Relaxed structures: Fm-3m Ni(111) on P63/mmc Cr2AlC(0001)

4 cells of Ni(111) on 3 of Cr2AlC(0001), with [1-10] along [1-100]; the film is strained by −0.3% and −0.3% in the plane and +0.3% along its normal. The learned potential PET-MAD placed the film on the substrate, for up to three pairs of terminations. DFT then relaxed up to 6 Å on each side of the interface, with the rest of the substrate held and the rest of the film rigid, and the same atoms of each slab alone.

The interface (Al6C6Cr12Ni24), relaxed in r2SCAN+rVV10:
48
Lattice="0 4.8917 0 -4.2363 -2.4459 0 0 0 35.84" pbc="T T F"
Al -1.417 -0.809 6.543
Al -2.829 1.637 6.543
Al -0.005 1.637 6.543
Cr -2.824 -1.628 8.719
Cr -1.412 0.818 8.719
Cr 0 3.264 8.719
C -2.824 0.004 9.777
C 0 0.004 9.777
C -1.412 2.45 9.777
Cr -4.235 -0.813 10.858
Cr -1.411 -0.813 10.858
Cr -2.823 1.633 10.858
Al -4.226 0.808 12.928
Al -1.41 0.828 12.93
Al -2.836 3.252 12.93
Cr -2.822 1.634 15.035
Cr -0.006 1.617 15.043
Cr -1.401 4.065 14.972
C -2.813 -0.016 16.089
C -1.403 2.446 16.149
C -0.009 4.878 16.153
Cr -2.808 -1.617 17.224
Cr -4.201 0.799 17.222
Cr -1.453 0.786 17.221
Ni -2.815 -0.18 19.287
Ni -0.61 1.056 19.344
Ni -2.82 2.168 19.299
Ni -0.77 3.504 19.358
Ni -4.22 -0.168 21.341
Ni -2.083 1.019 21.334
Ni -4.222 2.249 21.344
Ni -2.138 3.467 21.339
Ni -3.521 -1.41 23.339
Ni -1.397 -0.193 23.338
Ni -3.508 1.036 23.337
Ni -1.397 2.258 23.331
Ni -2.802 -0.177 25.343
Ni -0.684 1.046 25.343
Ni -2.802 2.269 25.343
Ni -0.684 3.492 25.343
Ni -4.214 -0.177 27.352
Ni -2.096 1.046 27.352
Ni -4.214 2.269 27.352
Ni -2.096 3.492 27.352
Ni -3.508 -1.4 29.361
Ni -1.39 -0.177 29.361
Ni -3.508 1.046 29.361
Ni -1.39 2.269 29.361

The strained slab of Fm-3m Ni(111) alone (Ni24), relaxed in r2SCAN+rVV10:
24
Lattice="0 4.8917 0 -4.2363 -2.4459 0 0 0 24" pbc="T T F"
Ni -2.808 -0.205 6.995
Ni -0.69 1.017 6.995
Ni -2.808 2.24 6.995
Ni -0.69 3.463 6.995
Ni -4.221 -0.208 8.981
Ni -2.103 1.015 8.981
Ni -4.221 2.238 8.981
Ni -2.103 3.461 8.981
Ni -3.511 -1.425 10.986
Ni -1.393 -0.202 10.986
Ni -3.511 1.021 10.986
Ni -1.393 2.244 10.986
Ni -2.805 -0.201 13.005
Ni -0.687 1.022 13.005
Ni -2.805 2.245 13.005
Ni -0.687 3.468 13.005
Ni -4.217 -0.201 15.014
Ni -2.099 1.022 15.014
Ni -4.217 2.245 15.014
Ni -2.099 3.468 15.014
Ni -3.511 -1.423 17.023
Ni -1.393 -0.201 17.023
Ni -3.511 1.022 17.023
Ni -1.393 2.245 17.023

The interface (Al6C6Cr12Ni24), relaxed in r2SCAN+rVV10:
48
Lattice="0 4.8917 0 -4.2363 -2.4459 0 0 0 35.84" pbc="T T F"
Cr -4.234 -0.815 6.613
Cr -2.822 1.631 6.613
Cr -1.41 4.077 6.613
C -4.235 -2.445 7.624
C -2.823 0.001 7.624
C -1.411 2.447 7.624
Cr -4.232 0.817 8.718
Cr -1.408 0.816 8.718
Cr -2.82 3.262 8.718
Al -1.412 -0.815 10.817
Al -2.824 1.631 10.817
Al 0 1.631 10.817
Cr -4.235 0.818 12.931
Cr -1.411 0.817 12.891
Cr -2.821 3.262 12.93
C -2.83 -0.006 14.031
C -4.227 2.445 14.029
C -1.407 2.458 14.03
Cr -4.232 -0.816 15.083
Cr -1.408 -0.812 15.11
Cr -2.821 1.629 15.111
Al -2.847 -1.627 17.188
Al -1.368 0.871 17.191
Al -0.025 3.202 17.192
Ni -4.012 -0.889 19.158
Ni -1.808 2.74 19.219
Ni -1.912 0.255 19.32
Ni -3.953 1.611 19.297
Ni -3.288 0.336 21.285
Ni -1.149 1.541 21.269
Ni -3.25 2.807 21.265
Ni -1.14 3.995 21.302
Ni -2.555 -0.877 23.283
Ni -0.434 0.343 23.279
Ni -2.558 1.568 23.271
Ni -0.442 2.783 23.285
Ni -3.964 -0.872 25.285
Ni -1.846 0.351 25.285
Ni -3.964 1.574 25.285
Ni -1.846 2.797 25.285
Ni -3.258 0.351 27.294
Ni -1.14 1.574 27.294
Ni -3.258 2.797 27.294
Ni -1.14 4.02 27.294
Ni -2.552 -0.872 29.303
Ni -0.434 0.351 29.303
Ni -2.552 1.574 29.303
Ni -0.434 2.797 29.303
